Relaxed structures: Fm-3m Pb(110) on P21/c As2Se3(010)

6 cells of Pb(110) on 2 of As2Se3(010), with [1-1-1] along [100]; the film is strained by +0.5% and −0.5% in the plane and +0.2% along its normal. The learned potential PET-MAD placed the film on the substrate, for up to three pairs of terminations. DFT then relaxed up to 6 Å on each side of the interface, with the rest of the substrate held and the rest of the film rigid, and the same atoms of each slab alone.

The interface (As40Pb42Se60), relaxed in r2SCAN+rVV10:
142
Lattice="8.6126 0 0 -0.1093 12.1222 0 0 0 50.4" pbc="T T F"
Se 2.314 10.37 7.366
Se 6.62 10.37 7.366
Se 2.379 4.961 7.521
Se 6.686 4.961 7.521
As 3.853 12.05 8.215
As 8.16 12.05 8.215
As 3.94 3.297 8.357
As 8.246 3.297 8.357
Se 0.331 7.639 8.414
Se 4.638 7.639 8.414
Se 2.532 1.573 9.354
Se 6.838 1.573 9.354
As 1.745 9.346 9.449
As 6.052 9.346 9.449
As 1.745 6.024 9.567
As 6.051 6.024 9.567
Se 0.171 11.004 10.273
Se 4.478 11.004 10.273
Se 0.216 4.325 10.45
Se 4.523 4.325 10.45
Se 4.123 7.921 12.35
Se 8.43 7.921 12.35
Se 4.177 1.185 12.635
Se 8.484 1.185 12.635
As 2.615 6.195 13.197
As 6.922 6.195 13.197
As 2.608 2.859 13.416
As 6.914 2.859 13.416
Se 1.806 10.65 13.462
Se 6.112 10.65 13.462
Se 4.013 4.589 14.422
Se 8.32 4.589 14.422
As 0.4 8.92 14.469
As 4.707 8.92 14.469
As 0.517 0.134 14.687
As 4.823 0.134 14.687
Se 1.97 7.246 15.25
Se 6.276 7.246 15.25
Se 2.025 1.86 15.535
Se 6.331 1.86 15.535
Se 2.172 10.262 17.341
Se 6.478 10.262 17.341
Se 2.227 4.877 17.626
Se 6.534 4.877 17.626
As 3.68 11.988 18.188
As 7.987 11.988 18.188
As 3.797 3.203 18.407
As 8.103 3.203 18.407
Se 0.184 7.533 18.453
Se 4.49 7.533 18.453
Se 2.392 1.472 19.413
Se 6.698 1.472 19.413
As 1.589 9.264 19.46
As 5.895 9.264 19.46
As 1.582 5.927 19.678
As 5.888 5.927 19.678
Se 0.02 10.938 20.241
Se 4.326 10.938 20.241
Se 0.074 4.201 20.526
Se 4.38 4.201 20.526
Se 4.123 7.921 22.332
Se 8.43 7.921 22.332
Se 4.177 1.185 22.617
Se 8.484 1.185 22.617
As 2.615 6.195 23.179
As 6.922 6.195 23.179
As 2.608 2.859 23.398
As 6.914 2.859 23.398
Se 1.806 10.65 23.444
Se 6.112 10.65 23.444
Se 4.013 4.589 24.404
Se 8.32 4.589 24.404
As 0.4 8.92 24.451
As 4.707 8.92 24.451
As 0.517 0.134 24.669
As 4.823 0.134 24.669
Se 1.97 7.246 25.232
Se 6.276 7.246 25.232
Se 2.025 1.86 25.516
Se 6.331 1.86 25.516
Se 6.664 10.334 27.395
Se 2.544 4.934 27.543
Se 2.461 10.323 27.486
Se 6.722 4.97 27.629
As 8.17 12.065 28.088
As 8.291 3.265 28.218
As 3.951 12.051 28.303
As 4.063 3.26 28.376
Se 0.41 7.641 28.552
Se 4.742 7.611 28.627
Se 2.626 1.56 29.415
Se 6.954 1.568 29.355
As 1.884 5.992 29.617
As 1.804 9.337 29.604
As 6.162 9.333 29.594
As 6.156 5.967 29.781
Se 0.227 11.073 30.27
Se 0.394 4.215 30.372
Se 4.59 11.002 30.437
Se 4.571 4.278 30.547
Pb 4.796 1.431 32.839
Pb 4.875 7.507 32.757
Pb 7.645 9.457 32.84
Pb 1.96 11.595 32.916
Pb 7.574 3.334 33.017
Pb 2.02 5.538 32.981
Pb 7.781 0.319 34.345
Pb 1.965 2.487 34.338
Pb 7.669 6.443 34.306
Pb 1.955 8.551 34.283
Pb 4.818 4.511 34.426
Pb 4.815 10.507 34.354
Pb 4.857 1.424 36.15
Pb 4.862 7.518 36.11
Pb 1.947 5.507 36.217
Pb 7.729 9.487 36.184
Pb 1.926 11.551 36.218
Pb 7.714 3.434 36.264
Pb 7.766 0.42 37.95
Pb 2.006 2.44 37.95
Pb 4.859 4.461 37.95
Pb 7.712 6.481 37.95
Pb 1.952 8.501 37.95
Pb 4.804 10.522 37.95
Pb 4.888 1.432 39.682
Pb 7.74 3.452 39.682
Pb 1.98 5.473 39.682
Pb 4.833 7.493 39.682
Pb 7.686 9.513 39.682
Pb 1.926 11.534 39.682
Pb 7.762 0.414 41.514
Pb 2.002 2.434 41.514
Pb 4.855 4.454 41.514
Pb 7.708 6.475 41.514
Pb 1.948 8.495 41.514
Pb 4.8 10.515 41.514
Pb 4.879 1.424 42.994
Pb 7.731 3.444 42.994
Pb 1.972 5.464 42.994
Pb 4.824 7.485 42.994
Pb 7.677 9.505 42.994
Pb 1.917 11.525 42.994

The strained slab of Fm-3m Pb(110) alone (Pb42), relaxed in r2SCAN+rVV10:
42
Lattice="8.6126 0 0 -0.1093 12.1222 0 0 0 24" pbc="T T F"
Pb 4.884 1.448 6.996
Pb 7.737 3.469 6.996
Pb 1.977 5.489 6.996
Pb 4.83 7.509 6.996
Pb 7.682 9.53 6.996
Pb 1.922 11.55 6.996
Pb 7.765 0.437 8.416
Pb 2.005 2.457 8.416
Pb 4.857 4.477 8.416
Pb 7.71 6.498 8.416
Pb 1.95 8.518 8.416
Pb 4.803 10.538 8.416
Pb 4.888 1.451 10.235
Pb 7.74 3.471 10.235
Pb 1.98 5.491 10.235
Pb 4.833 7.512 10.235
Pb 7.686 9.532 10.235
Pb 1.925 11.552 10.235
Pb 7.769 0.442 12.02
Pb 2.01 2.462 12.02
Pb 4.862 4.483 12.02
Pb 7.715 6.503 12.02
Pb 1.955 8.523 12.02
Pb 4.808 10.544 12.02
Pb 4.891 1.454 13.751
Pb 7.744 3.474 13.751
Pb 1.984 5.494 13.751
Pb 4.836 7.515 13.751
Pb 7.689 9.535 13.751
Pb 1.929 11.556 13.751
Pb 7.766 0.436 15.583
Pb 2.006 2.456 15.583
Pb 4.858 4.476 15.583
Pb 7.711 6.497 15.583
Pb 1.951 8.517 15.583
Pb 4.803 10.537 15.583
Pb 4.882 1.446 17.064
Pb 7.735 3.466 17.064
Pb 1.975 5.486 17.064
Pb 4.827 7.507 17.064
Pb 7.68 9.527 17.064
Pb 1.92 11.547 17.064
